Relaxed structures: monolayer PtS2 on Ag(111)

The learned potential PET-MAD placed the sheet on the contact. DFT then relaxed the sheet and the contact's outer planes.

The sheet on a slab of the contact (Ag52Pt9S18), relaxed in r2SCAN+rVV10:
79
Lattice="10.5698 0 0 -5.2849 9.1538 0 0 0 26.0197" pbc="T T F"
Ag 0 0 7.063
Ag 2.846 0.704 7.063
Ag 5.691 1.408 7.063
Ag 8.537 2.112 7.063
Ag 0.813 2.817 7.063
Ag 3.659 3.521 7.063
Ag 6.505 4.225 7.063
Ag -1.22 4.929 7.063
Ag 1.626 5.633 7.063
Ag 4.472 6.337 7.063
Ag -3.252 7.041 7.063
Ag -0.407 7.745 7.063
Ag 2.439 8.45 7.063
Ag 8.944 0.469 9.372
Ag 1.22 1.174 9.372
Ag 4.065 1.878 9.372
Ag 6.911 2.582 9.372
Ag -0.813 3.286 9.372
Ag 2.033 3.99 9.372
Ag 4.878 4.694 9.372
Ag -2.846 5.398 9.372
Ag 0 6.103 9.372
Ag 2.846 6.807 9.372
Ag 5.692 7.511 9.372
Ag -2.033 8.215 9.372
Ag 0.813 8.919 9.372
Ag 4.472 0.235 11.676
Ag 7.318 0.939 11.676
Ag -0.406 1.643 11.676
Ag 2.439 2.347 11.676
Ag 5.285 3.051 11.676
Ag 8.131 3.755 11.676
Ag 0.407 4.46 11.676
Ag 3.252 5.164 11.676
Ag 6.098 5.868 11.676
Ag -1.626 6.572 11.676
Ag 1.22 7.276 11.676
Ag 4.065 7.98 11.676
Ag -3.659 8.684 11.676
Ag 2.853 0.706 13.963
Ag 5.659 1.448 13.976
Ag 8.508 2.092 13.974
Ag 0.794 2.764 13.976
Ag 3.626 3.544 13.978
Ag 6.497 4.259 13.974
Ag -1.195 4.91 13.974
Ag 1.629 5.618 13.973
Ag 4.477 6.353 13.973
Ag -3.199 7.053 13.975
Ag -0.368 7.759 13.979
Ag 2.43 8.45 13.97
Ag 5.287 9.119 13.977
S 0.999 1.678 16.429
S 4.562 1.674 16.427
S 2.757 4.719 16.425
S -2.514 7.74 16.442
S 4.547 7.747 16.426
S 1.018 7.782 16.426
S 8.077 1.685 16.484
S -0.769 4.72 16.493
S 6.313 4.699 16.493
Pt 2.777 0.648 17.679
Pt 6.298 0.65 17.718
Pt 9.824 0.647 17.715
Pt 1.014 3.696 17.719
Pt 4.537 3.7 17.715
Pt 2.777 6.75 17.709
Pt -0.746 6.751 17.724
Pt 6.302 6.75 17.727
Pt 8.062 3.699 17.764
S 2.777 2.672 18.95
S -0.733 2.672 18.995
S 6.285 2.674 18.994
S -2.507 5.747 19.003
S 1.023 5.737 18.976
S 4.529 5.734 18.975
S -4.262 8.793 18.955
S -0.755 8.792 18.955
S 2.778 8.778 18.972

The sheet on a slab of the contact (Ag65Pt9S18), relaxed in r2SCAN+rVV10:
92
Lattice="10.5698 0 0 -5.2849 9.1538 0 0 0 28.3789" pbc="T T F"
Ag 4.472 0.235 7.105
Ag 7.318 0.939 7.105
Ag -0.406 1.643 7.105
Ag 2.439 2.347 7.105
Ag 5.285 3.051 7.105
Ag 8.131 3.755 7.105
Ag 0.407 4.46 7.105
Ag 3.252 5.164 7.105
Ag 6.098 5.868 7.105
Ag -1.626 6.572 7.105
Ag 1.22 7.276 7.105
Ag 4.065 7.98 7.105
Ag -3.659 8.684 7.105
Ag 0 0 9.406
Ag 2.846 0.704 9.406
Ag 5.691 1.408 9.406
Ag 8.537 2.112 9.406
Ag 0.813 2.817 9.406
Ag 3.659 3.521 9.406
Ag 6.505 4.225 9.406
Ag -1.22 4.929 9.406
Ag 1.626 5.633 9.406
Ag 4.472 6.337 9.406
Ag -3.252 7.041 9.406
Ag -0.407 7.745 9.406
Ag 2.439 8.45 9.406
Ag 8.944 0.469 11.71
Ag 1.22 1.174 11.71
Ag 4.065 1.878 11.71
Ag 6.911 2.582 11.71
Ag -0.813 3.286 11.71
Ag 2.033 3.99 11.71
Ag 4.878 4.694 11.71
Ag -2.846 5.398 11.71
Ag 0 6.103 11.71
Ag 2.846 6.807 11.71
Ag 5.692 7.511 11.71
Ag -2.033 8.215 11.71
Ag 0.813 8.919 11.71
Ag 4.472 0.235 14.017
Ag 7.318 0.939 14.017
Ag -0.406 1.643 14.017
Ag 2.439 2.347 14.017
Ag 5.285 3.051 14.017
Ag 8.131 3.755 14.017
Ag 0.407 4.46 14.017
Ag 3.252 5.164 14.017
Ag 6.098 5.868 14.017
Ag -1.626 6.572 14.017
Ag 1.22 7.276 14.017
Ag 4.065 7.98 14.017
Ag -3.659 8.684 14.017
Ag 2.854 0.705 16.302
Ag 5.659 1.451 16.315
Ag 8.508 2.096 16.312
Ag 0.793 2.761 16.314
Ag 3.623 3.541 16.317
Ag 6.498 4.258 16.311
Ag -1.198 4.909 16.311
Ag 1.626 5.616 16.312
Ag 4.479 6.349 16.312
Ag -3.197 7.053 16.313
Ag -0.368 7.762 16.319
Ag 2.431 8.453 16.309
Ag 5.291 9.118 16.316
S 0.991 1.692 18.765
S 4.554 1.688 18.761
S 8.069 1.698 18.817
S -0.777 4.733 18.827
S 2.748 4.733 18.758
S 6.304 4.713 18.824
S -2.522 7.754 18.776
S 1.011 7.796 18.759
S 4.539 7.761 18.759
Pt 2.769 0.661 20.014
Pt 4.529 3.714 20.048
Pt 2.769 6.763 20.043
Pt 6.29 0.664 20.051
Pt 9.816 0.66 20.05
Pt 1.006 3.71 20.054
Pt 8.054 3.712 20.096
Pt -0.753 6.764 20.058
Pt 6.295 6.764 20.06
S -0.742 2.685 21.331
S 2.77 2.684 21.287
S 6.277 2.688 21.329
S 4.522 5.748 21.311
S -2.515 5.76 21.338
S 1.015 5.75 21.312
S -4.269 8.806 21.292
S -0.763 8.806 21.291
S 2.769 8.791 21.308
